Relaxed structures from a DFT study of a free-standing (001) film of 6 cation layers cut from monoclinic (P21/c) Hf0.5Zr0.5O2; Hf and Zr in alternate planes, at -3% biaxial strain, bare

They can include metastable forms, forms that only their symmetry keeps from distorting, and reference structures, such as a clean host or a free molecule. Many lattices were held, and may come from another functional. Learned potentials proposed many of the starting structures, and made any amorphous part.

A bulk crystal (Hf0.5Zr0.5O2), relaxed in r2SCAN+rVV10 with the lattice of the film's plane held:
{"group": "Pc", "cell": {"a": 4.955, "b": 5.051, "c": 5.443, "beta": 98.41}, "sites": [["Hf", "2a", 0.2785, 0.2086, 0.7101], ["O", "2a", 0.0608, 0.0576, 0.3692], ["O", "2a", 0.4419, 0.4949, 0.9718], ["O", "2a", 0.554, 0.0067, 0.0252], ["O", "2a", 0.9406, 0.4372, 0.636], ["Zr", "2a", 0.7241, 0.2907, 0.2877]]}

A film (6 Hf, 24 O and 6 Zr atoms), relaxed in r2SCAN+rVV10:
36
Lattice="4.9554 0 0 0 5.0514 0 0 0 29.6" pbc="T T F"
O 3.937 1.383 7.005
O 1.294 3.976 7.219
Hf 2.727 0.148 7.961
Zr 0.117 2.637 8.124
O 1.506 1.381 8.83
O 3.564 3.733 9.083
O 3.895 1.196 9.642
O 0.988 3.579 9.991
Hf 2.493 2.347 10.576
Zr 4.74 4.868 10.92
O 1.259 1.091 11.506
O 3.199 3.803 11.874
O 3.626 1.301 12.291
O 0.626 4.019 12.739
Hf 2.156 0.208 13.262
Zr 4.356 2.723 13.637
O 0.911 1.464 14.186
O 2.826 3.8 14.6
O 3.269 1.245 14.977
O 0.247 3.557 15.449
Hf 1.78 2.328 15.958
Zr 3.975 4.858 16.336
O 0.542 1.063 16.881
O 2.461 3.774 17.292
O 2.899 1.275 17.7
O 4.839 4.02 18.139
Hf 1.397 0.199 18.671
Zr 3.621 2.717 19.028
O 0.192 1.484 19.601
O 2.162 3.834 19.948
O 2.545 1.286 20.503
O 4.571 3.649 20.818
Hf 1.045 2.403 21.424
Zr 3.38 4.899 21.705
O 4.867 1.071 22.379
O 2.167 3.6 22.595
